Relaxed surfaces of MnCo2In8 (Cmmm)

Miller indices refer to the conventional cell with roughly a = 9.1 Å, b = 11.7 Å, c = 4.6 Å. A slab's termination, or an adsorbate's site, needn't be the most stable one. Unless it was free, the lattice is the bulk crystal's, which may come from another functional.

A (110) slab (4 Co, 16 In and 2 Mn atoms), relaxed in r2SCAN:
22
Lattice="4.5728 0 0 0 7.449 0 0 0 26.9545" pbc="T T F"
In 0 5.448 7.018
In 2.286 1.324 7.36
Co 0 0.203 8.303
In 0 2.876 8.65
In 2.286 6.58 9.144
Mn 0 5.398 9.983
In 2.286 4.109 10.751
In 0 0.69 10.896
Co 0 3.207 11.604
In 2.286 1.891 12.612
In 0 5.713 12.711
In 0 3.2 14.243
In 2.286 7.022 14.343
Co 0 5.706 15.351
In 0 0.775 16.059
In 2.286 4.804 16.204
Mn 0 3.516 16.972
In 2.286 2.334 17.812
In 0 6.037 18.305
Co 0 1.262 18.652
In 2.286 0.14 19.595
In 0 3.465 19.937

A (010) slab (16 Co, 64 In and 8 Mn atoms), relaxed in r2SCAN:
88
Lattice="9.1456 0 0 0 17.8664 0 0 0 26.1379" pbc="T T F"
Mn 0 8.874 7.489
Mn 0 17.807 7.489
In 0 2.417 8.483
In 0 6.404 8.476
In 0 11.35 8.483
In 0 15.338 8.476
In 2.351 4.422 8.647
In 6.795 4.422 8.647
In 2.455 8.843 8.572
In 6.69 8.843 8.572
In 2.351 13.355 8.647
In 6.795 13.355 8.647
In 2.455 17.776 8.572
In 6.69 17.776 8.572
In 4.573 2.233 8.736
In 4.573 6.557 8.736
In 4.573 11.166 8.736
In 4.573 15.491 8.736
Co 0 8.891 9.981
Co 0 17.824 9.981
Co 4.573 8.872 10.086
Co 4.573 17.805 10.086
Co 0 4.395 10.203
Co 0 13.329 10.203
Co 4.573 4.384 10.337
Co 4.573 13.317 10.337
In 0 2.065 11.471
In 0 6.741 11.471
In 0 10.998 11.471
In 0 15.674 11.471
In 2.265 4.424 11.555
In 6.88 4.424 11.555
In 2.243 8.852 11.563
In 6.903 8.852 11.563
In 2.265 13.357 11.555
In 6.88 13.357 11.555
In 2.243 17.785 11.563
In 6.903 17.785 11.563
In 4.573 1.981 11.69
In 4.573 6.809 11.69
In 4.573 10.914 11.69
In 4.573 15.742 11.69
Mn 4.573 4.386 13.047
Mn 4.573 13.319 13.047
Mn 0 4.383 13.091
Mn 0 13.316 13.091
In 0 1.961 14.448
In 0 6.788 14.448
In 0 10.894 14.448
In 0 15.721 14.448
In 2.307 4.346 14.582
In 6.838 4.346 14.582
In 2.33 8.851 14.575
In 6.816 8.851 14.575
In 2.307 13.279 14.582
In 6.838 13.279 14.582
In 2.33 17.784 14.575
In 6.816 17.784 14.575
In 4.573 2.028 14.667
In 4.573 6.704 14.666
In 4.573 10.962 14.667
In 4.573 15.637 14.666
Co 0 4.385 15.801
Co 0 13.318 15.801
Co 4.573 4.374 15.935
Co 4.573 13.307 15.935
Co 0 8.831 16.052
Co 0 17.764 16.052
Co 4.573 8.812 16.157
Co 4.573 17.745 16.157
In 0 2.212 17.402
In 0 6.536 17.402
In 0 11.145 17.402
In 0 15.47 17.402
In 2.222 4.348 17.491
In 6.924 4.348 17.491
In 2.222 13.281 17.491
In 6.924 13.281 17.491
In 2.117 8.859 17.566
In 7.028 8.859 17.566
In 2.117 17.792 17.566
In 7.028 17.792 17.566
In 4.573 2.365 17.662
In 4.573 6.352 17.655
In 4.573 11.298 17.662
In 4.573 15.285 17.655
Mn 4.573 8.828 18.649
Mn 4.573 17.761 18.649

A (100) slab (12 Co, 48 In and 6 Mn atoms), relaxed in r2SCAN:
66
Lattice="4.5728 0 0 0 23.5981 0 0 0 27.4601" pbc="T T F"
In 0 4.454 7.36
In 0 7.424 7.381
In 0 16.253 7.36
In 0 19.223 7.381
In 2.286 1.588 8.811
In 2.286 10.288 8.836
In 2.286 13.387 8.811
In 2.286 22.087 8.836
Mn 0 0.038 9.203
Mn 0 11.837 9.203
Co 0 2.781 9.285
Co 0 9.103 9.31
Co 0 14.58 9.285
Co 0 20.902 9.31
In 2.286 4.454 9.421
In 2.286 7.416 9.412
In 2.286 16.253 9.421
In 2.286 19.215 9.412
In 0 4.444 11.359
In 0 7.456 11.367
In 0 16.243 11.359
In 0 19.255 11.367
In 0 1.523 11.624
In 0 10.384 11.632
In 0 13.322 11.624
In 0 22.183 11.632
In 2.286 1.512 13.714
Co 0 3.146 13.735
In 2.286 4.425 13.715
Mn 0 5.962 13.73
In 2.286 7.498 13.745
Co 0 8.777 13.725
In 2.286 10.411 13.746
In 2.286 13.311 13.714
Co 0 14.945 13.735
In 2.286 16.224 13.715
Mn 0 17.761 13.73
In 2.286 19.297 13.745
Co 0 20.576 13.725
In 2.286 22.21 13.746
In 0 1.539 15.828
In 0 10.4 15.836
In 0 13.338 15.828
In 0 22.199 15.836
In 0 4.467 16.093
In 0 7.48 16.101
In 0 16.266 16.093
In 0 19.279 16.101
In 2.286 4.507 18.048
In 2.286 7.47 18.039
In 2.286 16.306 18.048
In 2.286 19.269 18.039
Co 0 2.821 18.15
Co 0 14.62 18.15
Co 0 9.142 18.175
Co 0 20.941 18.175
Mn 0 0.087 18.257
Mn 0 11.886 18.257
In 2.286 1.635 18.624
In 2.286 10.335 18.649
In 2.286 13.434 18.624
In 2.286 22.134 18.649
In 0 4.5 20.079
In 0 7.469 20.1
In 0 16.299 20.079
In 0 19.268 20.1

A (001) slab (12 Co, 48 In and 6 Mn atoms), relaxed in r2SCAN with the first 22 atoms held:
66
Lattice="7.449 0 0 3.4609 14.1486 0 0 0 25.772" pbc="T T F"
Mn 0 0 11.743
In 2.646 1.005 11.743
Co 5.215 1.68 11.743
In 7.708 2.77 11.743
In 5.196 4.304 11.743
Co 7.689 5.395 11.743
In 2.809 6.069 11.743
Mn 5.455 7.074 11.743
In 8.101 8.079 11.743
Co 3.221 8.754 11.743
In 5.714 9.844 11.743
In 3.202 11.379 11.743
Co 5.695 12.469 11.743
In 8.264 13.143 11.743
In 6.216 0.888 14.029
In 3.891 2.654 14.029
In 1.564 4.421 14.029
In 6.688 6.186 14.029
In 4.222 7.963 14.029
In 9.346 9.728 14.029
In 7.019 11.495 14.029
In 4.694 13.26 14.029
In 7.707 2.806 6.945
In 5.197 4.268 6.945
In 5.713 9.88 6.945
In 3.203 11.342 6.945
In 2.676 1.037 7.033
In 2.779 6.038 7.033
In 8.13 8.111 7.033
In 8.234 13.112 7.033
Mn 0 0 7.051
Mn 5.455 7.074 7.051
Co 5.266 1.639 7.259
Co 7.638 5.436 7.259
Co 3.272 8.713 7.259
Co 5.644 12.51 7.259
In 3.907 2.668 9.402
In 1.548 4.407 9.402
In 9.362 9.742 9.402
In 7.003 11.481 9.402
In 6.227 0.844 9.468
In 6.677 6.231 9.468
In 4.233 7.918 9.468
In 4.683 13.305 9.468
In 2.619 0.992 16.05
In 2.835 6.082 16.05
In 8.074 8.067 16.05
In 8.29 13.156 16.05
Mn 0 0 16.372
Co 5.242 1.663 16.355
Co 7.662 5.412 16.355
Mn 5.455 7.074 16.372
Co 3.248 8.737 16.355
Co 5.668 12.486 16.355
In 7.7 2.774 16.516
In 5.204 4.3 16.516
In 5.706 9.848 16.516
In 3.21 11.375 16.516
In 3.605 2.356 18.486
In 1.85 4.719 18.486
In 9.06 9.43 18.486
In 7.305 11.793 18.486
In 5.844 0.264 18.716
In 7.06 6.81 18.716
In 3.85 7.339 18.716
In 5.066 13.884 18.716

A (310) slab (8 Co, 32 In and 4 Mn atoms), relaxed in r2SCAN:
44
Lattice="4.5728 0 0 0 18.1932 0 0 0 25.2277" pbc="T T F"
In 2.286 17.162 7.218
In 0 4.835 7.629
In 2.286 14.385 7.556
Co 0 15.832 7.656
In 0 7.695 8.028
Mn 0 0.137 8.28
In 2.286 1.753 8.257
In 0 10.52 8.369
In 0 13.394 9.038
Co 0 2.74 9.05
In 2.286 4.284 9.644
In 2.286 7.163 10.047
In 0 16.249 10.194
Co 0 8.757 10.515
In 2.286 9.991 10.72
In 0 0.913 10.992
Mn 0 11.436 11.121
In 2.286 12.944 11.401
In 0 3.772 11.487
Co 0 14.156 11.734
In 0 6.669 12.108
In 2.286 15.744 12.248
In 2.286 0.377 12.978
In 0 9.451 13.123
Co 0 1.964 13.491
In 0 12.35 13.74
In 2.286 3.176 13.825
Mn 0 4.684 14.107
In 0 15.208 14.233
In 2.286 6.129 14.512
Co 0 7.363 14.716
In 0 18.065 15.032
In 2.286 8.957 15.183
In 2.286 11.837 15.583
In 0 2.726 16.188
Co 0 13.382 16.176
In 0 5.599 16.861
Mn 0 15.984 16.946
In 2.286 14.368 16.969
In 0 8.425 17.202
Co 0 0.289 17.571
In 0 11.285 17.598
In 2.286 1.736 17.672
In 2.286 17.152 18.008

A (130) slab (16 Co, 64 In and 8 Mn atoms, net moment 1.7 μB), relaxed in r2SCAN with the first 42 atoms held:
88
Lattice="9.1456 0 0 0 14.5657 0 0 0 29.7495" pbc="T T F"
In 0 2.752 11.663
In 4.573 2.752 11.663
In 2.286 9.9 11.726
In 6.859 9.9 11.726
Co 0 5.297 12.306
Co 4.573 5.297 12.306
In 0 8.003 12.544
In 4.573 8.003 12.544
In 2.286 0.57 12.665
In 6.859 0.57 12.665
In 2.286 5.828 13.466
In 6.859 5.828 13.466
In 0 12.961 13.588
In 4.573 12.961 13.588
Co 0 1.101 13.826
Co 4.573 1.101 13.826
In 2.286 11.064 14.406
In 6.859 11.064 14.406
In 0 3.646 14.468
In 4.573 3.646 14.468
Mn 0 6.398 14.875
Mn 4.573 6.398 14.875
In 2.286 1.732 15.344
In 6.859 1.732 15.344
In 0 9.15 15.281
In 4.573 9.15 15.281
Co 0 11.695 15.924
Co 4.573 11.695 15.924
In 0 14.401 16.161
In 4.573 14.401 16.161
In 2.286 6.968 16.283
In 6.859 6.968 16.283
In 2.286 12.226 17.084
In 6.859 12.226 17.084
In 0 4.793 17.206
In 4.573 4.793 17.206
Co 0 7.499 17.444
Co 4.573 7.499 17.444
In 2.286 2.896 18.024
In 6.859 2.896 18.024
In 0 10.044 18.086
In 4.573 10.044 18.086
In 2.286 13.606 7.204
In 6.859 12.222 7.95
In 0.653 10.943 8.197
In 3.92 10.943 8.197
In 0.718 1.498 8.881
In 3.854 1.498 8.881
In 6.859 9.119 8.869
Co 0.004 13.495 8.88
Co 4.569 13.495 8.88
In 2.286 8.346 9.226
In 6.859 0.094 9.587
In 4.897 6.689 9.932
In 8.821 6.689 9.932
Co 0.004 9.275 10.233
Co 4.569 9.275 10.233
In 2.286 13.513 10.189
In 2.286 4.83 10.734
In 6.859 4.589 10.789
In 4.759 11.801 10.919
In 8.96 11.801 10.919
Mn 4.613 14.556 11.272
Mn 9.106 14.556 11.272
Mn 4.604 12.784 18.461
Mn 9.114 12.784 18.461
In 4.736 0.946 18.914
In 8.982 0.946 18.914
In 6.859 8.21 18.939
In 2.286 8.034 19.011
Co 4.576 3.455 19.449
Co 9.142 3.455 19.449
In 2.286 13.768 19.612
In 4.766 6.264 19.836
In 8.952 6.264 19.836
In 6.859 12.553 20.123
In 2.286 4.304 20.547
In 6.859 3.6 20.853
In 0.729 11.209 20.863
In 3.844 11.209 20.863
Co 4.576 13.765 20.89
Co 9.143 13.765 20.89
In 0.457 1.651 21.826
In 4.116 1.651 21.826
Mn 0.018 4.356 21.802
Mn 4.555 4.356 21.802
In 6.859 0.261 21.884
In 2.286 13.689 22.574
